Relaxed structures: amorphous Si52B28Ge10Mg10 oxide

A learned potential made each cell by melting and quenching, and DFT then relaxed it at 0 K.

A cell of the glass, with its volume free (B10Ge4Mg4O65Si19), relaxed in r2SCAN+rVV10:
102
Lattice="11.3033 0 0 0 11.3033 0 0 0 11.3033" pbc="T T T"
O 0.656 1.941 0.028
O 8.321 4.048 0.148
O 0.386 10.804 0.235
Si 1.964 10.401 0.251
Mg 2.546 2.555 0.356
O 10.525 5.491 0.692
O 1.731 4.668 0.759
O 5.358 0.582 0.857
B 0.728 0.729 0.947
O 2.161 8.928 0.91
O 2.296 0.548 0.994
O 4.39 2.769 0.951
Mg 5.679 4.317 1.092
O 6.097 8.53 1.154
B 8.346 3.486 1.42
B 4.869 1.644 1.564
Si 0.535 5.416 1.642
O 9.58 3.154 1.915
O 7.21 3.486 2.132
O 0.916 6.911 2.119
O 0.188 0.953 2.202
Si 2.131 7.991 2.233
O 3.477 7.084 2.347
O 4.112 10.018 2.595
O 5.676 5.474 2.688
Ge 5.64 9.196 2.707
O 4.822 1.512 2.925
O 0.415 4.376 2.868
O 9.052 0.375 3.027
O 6.781 10.365 3.239
Si 10.285 3.701 3.286
Si 4.652 6.517 3.343
Si 10.562 0.815 3.485
O 1.943 9.019 3.507
Mg 7.332 4.759 3.673
O 2.531 0.483 3.766
O 9.422 4.967 3.813
O 5.47 7.857 3.821
Si 3.008 10.22 3.787
Si 3.705 1.584 4.078
Si 7.911 11.154 4.053
O 10.518 2.338 4.156
O 3.218 3.117 4.261
O 3.908 5.735 4.571
O 10.999 10.968 4.57
O 7.33 1.173 4.808
Mg 9.494 6.656 4.94
O 7.536 6.053 5.218
O 10.376 8.309 5.225
O 3.777 10.061 5.215
O 8.569 10.204 5.18
Si 3.746 4.282 5.262
O 4.398 1.076 5.46
Si 10.15 9.86 5.483
O 8.043 3.577 5.59
B 4.561 11.059 5.769
O 5.156 3.813 5.922
Si 7.861 2.007 6.072
O 2.661 4.431 6.44
Si 7.919 5.032 6.384
O 5.579 10.703 6.595
O 9.253 1.499 6.684
O 9.392 5.606 6.935
O 10.448 10.292 7.068
O 6.723 2.098 7.227
Si 5.858 3.452 7.353
B 2.616 5.385 7.401
O 6.889 4.728 7.606
O 1.433 6.035 7.559
B 5.352 9.766 7.555
Ge 9.882 0.401 7.89
O 8.313 7.847 7.985
O 6.346 8.97 7.953
O 4.084 9.682 8.049
O 3.687 5.728 8.217
Ge 9.485 6.66 8.385
O 4.876 3.264 8.608
O 10.967 7.47 8.724
B 7.235 8.291 8.693
O 11.107 1.322 8.783
Si 1.184 6.974 8.853
O 2.137 8.232 8.937
O 8.546 0.1 9.021
Si 3.391 9.121 9.378
Ge 4.285 4.656 9.493
O 9.045 5.781 9.787
O 10.614 3.69 10.024
O 7.076 8.053 10.035
O 2.677 3.988 10.094
B 8.376 0.86 10.154
Si 10.801 2.076 10.197
O 1.413 6.084 10.205
O 2.796 10.395 10.177
O 4.432 8.299 10.317
O 6.011 10.356 10.519
O 7.163 1.097 10.742
B 1.922 4.958 10.733
O 9.422 1.477 10.778
Si 9.655 4.738 10.836
O 5.164 5.257 10.786
Si 5.882 8.78 10.876
B 6.163 0.261 11.124

A cell of the glass, with its volume free (B10Ge4Mg3O64Si19), relaxed in r2SCAN+rVV10:
100
Lattice="11.2055 0 0 0 11.2055 0 0 0 11.2055" pbc="T T T"
O 6.466 1.617 0.126
Si 0.855 6.471 0.166
O 0.638 4.852 0.28
O 7.612 7.812 0.674
O 1.922 0.443 0.867
Si 8.733 8.967 0.902
O 8.881 5.621 1.296
B 6.137 1.796 1.429
O 1.013 7.263 1.524
O 8.054 10.269 1.592
Si 7.655 6.521 1.705
O 5.646 3.015 1.819
O 6.293 5.616 1.773
O 9.883 8.444 1.908
O 6.277 0.813 2.386
Si 0.195 8.328 2.443
O 0.877 9.764 2.433
Si 1.959 11.006 2.351
Si 6.088 4.288 2.685
O 3.4 10.515 2.731
Si 7.245 10.828 2.844
O 7.48 7.411 3.149
O 1.411 1.031 3.278
B 6.395 8.154 3.409
O 7.457 3.886 3.488
O 6.332 9.564 3.469
O 5.101 7.682 3.647
O 4.875 4.695 3.718
O 0.217 7.579 3.886
O 8.246 0.076 4.018
O 2.635 6.514 4.048
Mg 4.311 9.581 3.997
Ge 4.319 6.22 4.287
B 0.639 1.168 4.366
B 8.242 4.292 4.524
Si 1.154 6.549 4.709
O 11.101 0.105 4.819
O 9.473 3.741 4.761
O 0.582 5.046 4.777
O 0.51 2.405 4.957
B 8.067 0.507 5.306
Si 10.994 3.758 5.355
O 7.756 5.282 5.358
O 6.984 1.272 5.638
O 3.494 9.161 5.661
O 2.421 0.174 6.025
O 4.626 6.402 5.994
O 1.168 7.223 6.226
Si 10.476 10.875 6.236
O 8.926 0.15 6.295
O 9.861 6.686 6.262
O 10.517 9.252 6.289
B 2.69 10.068 6.266
Si 8.497 5.896 6.653
O 3.707 3.988 6.828
Si 10.934 7.797 6.783
O 4.66 1.53 6.95
O 11.005 3.844 7.004
Ge 6.252 0.93 7.2
Si 4.439 5.363 7.214
O 7.53 7.008 7.324
O 6.2 10.394 7.314
O 11.18 0.365 7.506
Mg 3.373 8.155 7.461
O 2.108 9.678 7.489
Si 3.763 2.615 7.749
O 8.91 4.719 7.714
Ge 1.726 0.345 7.774
O 2.275 2.053 7.896
B 10.155 4.212 7.984
O 5.797 5.083 8.015
O 3.383 6.241 8.165
O 10.961 7.783 8.411
B 7.853 7.563 8.522
O 6.973 1.622 8.646
O 4.691 8.673 8.688
Si 5.967 9.563 8.727
O 7.321 8.672 8.99
O 4.544 2.934 9.16
O 8.869 6.934 9.298
O 10.506 4.188 9.352
O 2.012 4.429 9.359
B 10.198 7.321 9.425
O 1.893 0.092 9.52
Ge 5.639 4.27 9.615
Si 3.026 5.673 9.676
O 6.109 10.683 9.918
Si 7.034 0.795 10.066
Si 0.741 3.863 10.182
O 8.621 0.551 10.273
O 7.156 4.275 10.333
O 4.389 5.276 10.426
O 2.174 6.779 10.475
O 0.835 2.345 10.583
Mg 8.823 5.159 10.602
O 10.711 6.962 10.62
B 9.602 10.878 10.591
Si 1.1 0.737 10.744
O 9.329 9.516 10.713
O 10.843 0.077 10.876

A cell of the glass, with its volume free (B10Ge3Mg4O63Si19), relaxed in r2SCAN+rVV10:
99
Lattice="11.3152 0 0 0 11.3152 0 0 0 11.3152" pbc="T T T"
O 3.679 1.235 0.047
O 6.094 2.341 0.026
O 2.331 10.215 0.036
Si 5.967 7.427 0.056
B 1.31 4.785 0.375
O 2.394 5.616 0.356
O 7.524 7.019 0.438
O 4.868 6.358 0.499
O 1.034 8.168 0.541
Si 3.919 5.056 0.603
O 5.687 8.929 0.616
Si 6.66 10.252 0.595
Si 10.728 8.261 0.839
Si 2.654 0.235 0.85
O 9.212 4.906 0.968
O 9.431 0.571 1.077
O 1.271 1.056 1.099
O 1.375 3.639 1.064
O 8.083 9.683 1.127
Si 9.483 2.179 1.178
Si 6.539 1.848 1.491
O 10.641 9.732 1.484
O 6.377 0.22 1.553
Ge 8.596 6.352 1.666
O 8.003 2.489 1.753
Si 9.284 10.492 1.874
Si 0.941 2.375 1.965
O 4.248 4.405 2.034
O 10.02 7.304 1.978
O 10.666 2.514 2.252
O 3.265 11.103 2.28
O 5.565 2.461 2.595
B 4.691 3.44 2.896
O 7.544 5.981 2.977
O 1.829 2.324 3.307
O 9.014 10.462 3.485
Si 2.856 10.686 3.787
O 1.228 10.726 4.036
O 4.167 3.405 4.146
O 1.904 4.719 4.054
O 3.399 9.214 4.161
O 0.126 6.183 4.297
Si 2.583 3.3 4.383
Ge 7.49 5.329 4.595
O 7.366 3.586 4.68
O 9.935 8.267 4.665
O 3.49 0.483 4.793
B 1.219 5.563 4.842
Si 9.48 9.807 4.917
Si 10.296 6.826 5.232
O 6.057 5.986 5.254
B 0.651 11 5.258
O 8.988 5.859 5.369
B 3.205 8.58 5.398
O 10.677 10.679 5.508
O 4.012 7.464 5.594
O 2.425 2.677 5.861
Si 2.721 1.085 6.089
O 1.612 5.723 6.137
O 8.411 9.716 6.121
O 1.271 0.398 6.246
Si 5.393 7.05 6.269
O 2.324 8.964 6.32
Ge 7.217 3.062 6.381
O 6.324 8.37 6.469
O 5.861 2.02 6.621
O 8.771 2.028 6.585
O 10.851 6.699 6.777
B 9.679 2.877 6.948
B 0.865 6.333 7.109
Si 7.721 8.719 7.211
O 10.424 3.821 7.258
O 3.632 0.794 7.372
O 7.524 4.391 7.373
Mg 9.122 5.48 7.589
Si 5.114 1.224 7.824
O 5.256 6.422 7.759
O 8.471 7.404 7.773
Mg 2.466 8.365 8.149
O 5.99 11.229 8.153
O 1.343 6.614 8.31
O 7.53 9.528 8.643
B 5.119 7.285 8.832
O 4.882 2.151 9.105
O 4.126 8.103 9.066
B 6.706 10.53 9.066
O 9.307 5.351 9.619
O 1.367 8.864 9.661
Mg 8.414 7.243 9.772
O 6.23 7.263 9.762
Mg 0.487 7.077 9.966
O 6.64 10.826 10.399
Si 4.629 2.369 10.662
O 10.075 7.849 10.727
O 4.066 3.886 10.81
Si 9.922 4.552 10.863
O 0.194 5.161 10.943
B 1.609 9.141 10.935
O 9.863 2.911 11.052

A cell of the glass, with its volume free (B10Ge4Mg3O62Si18), relaxed in r2SCAN+rVV10:
97
Lattice="11.3151 0 0 0 11.3151 0 0 0 11.3151" pbc="T T T"
B 10.41 0.63 0.236
O 0.798 6.775 0.216
O 4.129 6.134 0.538
O 10.207 1.928 0.622
O 9.68 10.964 0.795
Si 8.452 9.942 0.911
O 6.675 5.498 0.955
O 5.917 2.684 1.272
O 7.107 10.649 1.404
O 4.587 0.044 1.6
O 9.955 3.93 1.651
B 3.826 6.428 1.848
Si 1.1 7.059 1.776
O 8.17 2.275 1.869
B 9.565 2.431 1.876
O 8.959 8.847 1.983
B 6.996 2.892 2.109
O 2.678 7.128 2.115
O 0.234 8.328 2.283
Si 5.871 10.836 2.429
Ge 6.3 5.424 2.666
O 0.604 5.784 2.669
O 4.649 6.01 2.883
O 10.217 1.875 3.037
Ge 10.706 4.65 3.036
Si 10.178 8.769 3.03
O 6.819 3.82 3.139
O 5.5 9.447 3.159
O 7.402 6.542 3.395
O 6.247 0.647 3.563
O 10.353 10.105 3.925
B 10.937 2.242 4.089
O 0.279 3.515 4.121
O 9.721 7.639 4.112
O 9.498 5.068 4.219
Si 8.673 6.455 4.361
O 1.222 9.672 4.622
Si 5.101 9.272 4.749
O 3.587 8.681 4.825
B 5.837 0.596 4.885
B 11.264 10.005 4.966
O 11.048 1.537 5.258
O 5.154 10.83 5.353
O 6.097 8.331 5.498
O 6.078 1.686 5.693
Si 2.261 8.985 5.667
O 8.65 2.341 5.841
O 8.167 6.6 5.906
Mg 0.791 4.278 6.008
O 6.854 4.232 6.104
O 10.943 10.078 6.283
Si 7.15 2.64 6.389
O 1.528 7.723 6.35
Mg 7.647 8.57 6.429
Si 10.07 1.97 6.506
O 8.315 10.298 6.526
O 2.67 10.08 6.773
Si 7.394 5.521 6.903
O 2.112 5.232 6.963
O 10.761 3.333 7.095
O 10.985 5.878 7.107
Si 9.701 10.554 7.223
Si 1.219 6.487 7.375
O 9.995 0.803 7.586
O 6.166 6.341 7.564
O 7.156 2.445 7.997
O 8.48 5.186 8.028
B 2.67 10.506 8.03
Ge 10.151 4.651 8.257
O 7.783 8.056 8.542
O 5.223 8.658 8.527
Si 6.248 7.434 8.747
O 9.795 9.762 8.65
O 3.854 10.612 8.733
O 1.525 10.866 8.68
O 1.263 7.126 8.885
B 7.86 2.626 9.167
B 4.774 9.738 9.235
O 9.139 3.064 9.273
Si 9.005 8.656 9.505
O 10.978 4.846 9.739
O 10.093 7.538 9.926
O 6.016 6.716 10.137
Si 0.405 7.58 10.173
O 7.188 2.324 10.336
Si 1.217 10.66 10.261
O 5.275 4.144 10.478
O 0.777 9.132 10.521
O 5.167 10.004 10.52
O 0.055 0.404 10.626
O 4.597 1.579 10.567
O 8.224 9.244 10.784
Mg 10.15 3.591 10.896
Si 5.74 2.651 10.973
Ge 4.196 0.008 11.23
Si 5.497 5.594 11.159
O 2.489 11.012 11.2

A cell of the glass, with its volume free (B10Ge3Mg4O63Si19), relaxed in r2SCAN+rVV10:
99
Lattice="11.1415 0 0 0 11.1415 0 0 0 11.1415" pbc="T T T"
O 2.279 7.933 0.027
O 7.467 5.94 0.066
O 3.294 5.567 0.649
O 9.995 4.25 0.693
O 6.079 10.695 0.698
O 0.826 9.967 0.847
O 6.968 8.495 1.006
Si 3.886 2.646 1.229
Ge 8.568 5.224 1.171
B 5.957 0.776 1.269
B 6.09 9.494 1.408
O 7.131 1.464 1.504
B 4.332 5.383 1.503
O 4.747 1.326 1.629
O 4.671 3.989 1.777
B 10.655 4.898 1.765
O 2.44 2.612 1.908
O 10.951 0.821 2.163
O 7.456 4.287 2.216
O 5.07 6.234 2.203
O 0.713 4.582 2.276
O 9.813 5.912 2.268
Si 0.698 10.574 2.336
O 5.343 9.332 2.503
Ge 7.66 2.594 2.695
B 9.883 1.113 2.92
O 9.348 2.398 2.897
O 2.126 10.791 2.935
Si 1.661 3.501 3
O 10.8 9.626 3.226
Mg 5.793 4.741 3.303
Mg 3.77 10.06 3.408
O 9.225 0.207 3.729
Mg 5.257 7.623 3.677
B 9.682 10.034 3.885
O 0.796 2.564 3.981
O 6.479 2.755 4.04
O 2.78 4.237 3.956
O 3.426 8.188 3.981
O 1.63 6.751 4.507
B 2.25 7.979 4.585
O 8.955 9.224 4.7
O 5.717 5.949 4.807
O 6.281 8.753 5.061
B 0.766 6.214 5.408
O 1.611 8.932 5.357
O 3.713 10.595 5.35
O 1.15 0.388 5.46
Si 1.045 1.975 5.472
Si 2.578 4.286 5.595
Si 6.761 2.618 5.676
O 10.708 6.752 5.719
Si 7.752 8.78 5.685
O 8.344 2.462 5.829
Si 2.195 10.35 5.855
O 1.176 5.029 5.991
O 2.377 2.725 6.051
O 5.955 1.369 6.348
O 10.909 2.416 6.318
O 3.828 4.953 6.312
Si 5.412 5.344 6.267
O 8.206 7.324 6.273
O 6.257 3.955 6.358
Mg 5.1 9.675 6.38
Si 9.638 6.901 6.911
O 7.535 9.873 6.942
Si 9.479 2.19 6.964
O 9.319 0.659 7.418
O 2.128 10.307 7.483
O 5.759 6.117 7.623
O 4.505 8.426 7.642
O 9.574 5.55 7.79
Si 5.602 1.178 7.944
O 10.039 8.128 7.87
Si 8.188 10.862 8.073
O 4.56 11.075 8.107
O 9.347 3.25 8.174
B 10.13 4.39 8.244
O 4.892 2.511 8.513
Si 5.194 7.343 8.541
O 6.988 0.689 8.636
Si 2.981 10.969 8.648
O 0.254 4.261 8.724
O 2.613 3.998 8.811
O 2.549 1.374 8.889
B 1.472 4.725 9.095
Si 3.425 2.685 9.226
O 6.521 7.928 9.345
Si 9.946 8.785 9.333
O 8.928 10.06 9.256
O 4.188 6.741 9.677
O 0.331 9.098 9.689
O 1.61 5.894 9.778
O 2.725 10.193 10.035
O 9.229 7.827 10.442
Si 2.872 6.561 10.574
Ge 7.506 7.653 10.732
Si 1.544 9.305 10.734
O 3.771 2.731 10.792

A cell of the glass, with its volume free (B10Ge4Mg4O63Si18), relaxed in r2SCAN+rVV10:
99
Lattice="11.2882 0 0 0 11.2882 0 0 0 11.2882" pbc="T T T"
O 8.181 8.019 0.076
B 1.792 3.826 0.182
Mg 10.098 4.35 0.222
O 2.23 2.552 0.275
O 10.316 9.877 0.298
Ge 6.483 7.613 0.389
Ge 8.638 9.597 0.662
O 2.227 10.047 0.839
O 0.664 4.14 1.008
B 3.184 10.982 0.983
O 6.718 0.979 1.136
O 6.318 6.023 1.056
O 8.861 5.162 1.322
Si 1.595 8.657 1.402
O 6.025 8.827 1.664
O 6.853 3.548 1.788
Si 7.39 5.075 1.868
O 2.591 7.609 1.971
O 3.939 11.102 2.114
Si 6.695 2.067 2.33
O 8.388 9.639 2.401
O 0.399 9.004 2.492
Si 1.034 4.563 2.595
O 2.542 4.91 2.832
O 0.016 5.822 2.835
O 2.666 1.929 3.021
Si 6.89 9.299 2.996
O 5.276 1.93 3.09
Si 3.989 1.006 3.195
O 7.812 1.608 3.429
O 7.193 5.508 3.443
O 0.538 3.324 3.571
Mg 2.9 6.65 3.597
B 0.573 9.658 3.67
O 6.546 10.622 3.918
B 11.225 6.541 3.97
O 1.856 10.002 4.048
O 6.819 8.057 4.059
Si 1.745 2.479 4.244
O 10.108 7.23 4.287
O 10.833 9.963 4.49
Si 7.432 0.556 4.616
Si 6.995 6.557 4.614
O 3.819 0.342 4.675
O 1.027 6.558 4.872
O 1.292 1.124 5.067
Si 2.327 11.154 5.089
O 2.601 3.358 5.278
O 3.732 7.291 5.262
O 8.763 11.256 5.303
O 5.841 6.057 5.717
O 8.16 6.46 5.729
O 6.684 1.385 5.798
Si 9.512 7.291 5.803
Si 9.886 10.22 5.756
B 4.415 6.513 6.203
O 9.207 8.815 6.197
O 6.898 4.002 6.312
O 2.48 10.44 6.532
O 3.901 5.228 6.602
Si 0.833 6.419 6.554
Si 2.724 4.162 6.665
B 6.435 5.182 6.802
O 10.518 6.523 6.796
Mg 3.171 8.517 6.843
Si 6.931 2.501 6.963
O 1.32 4.933 6.961
O 10.72 10.713 7.042
O 4.627 7.35 7.429
O 1.529 7.597 7.36
O 8.336 2.231 7.719
O 3.054 3.113 7.834
O 5.697 2.484 7.995
O 6.424 5.598 8.07
Si 2.681 10.91 8.143
O 3.881 0.668 8.164
Si 4.216 2.217 8.509
O 1.297 0.327 8.62
Si 11.084 10.993 8.584
O 2.984 9.476 8.73
Ge 5.081 6.511 8.949
O 10.012 0.621 9.307
Ge 9.036 2.102 9.328
Mg 1.758 8.109 9.31
O 11.27 9.526 9.402
O 3.084 6.78 9.662
O 4.499 5.024 9.783
O 9.962 3.397 9.91
O 4.111 2.433 10.096
B 3.243 5.503 10.083
O 5.731 7.692 10.107
O 7.695 1.809 10.44
O 2.215 4.821 10.682
B 11.16 9.246 10.759
B 3.258 1.858 10.967
O 7.814 10.778 10.972
O 3.398 0.541 11.227
O 0.78 8.282 11.217
B 7.416 0.77 11.267
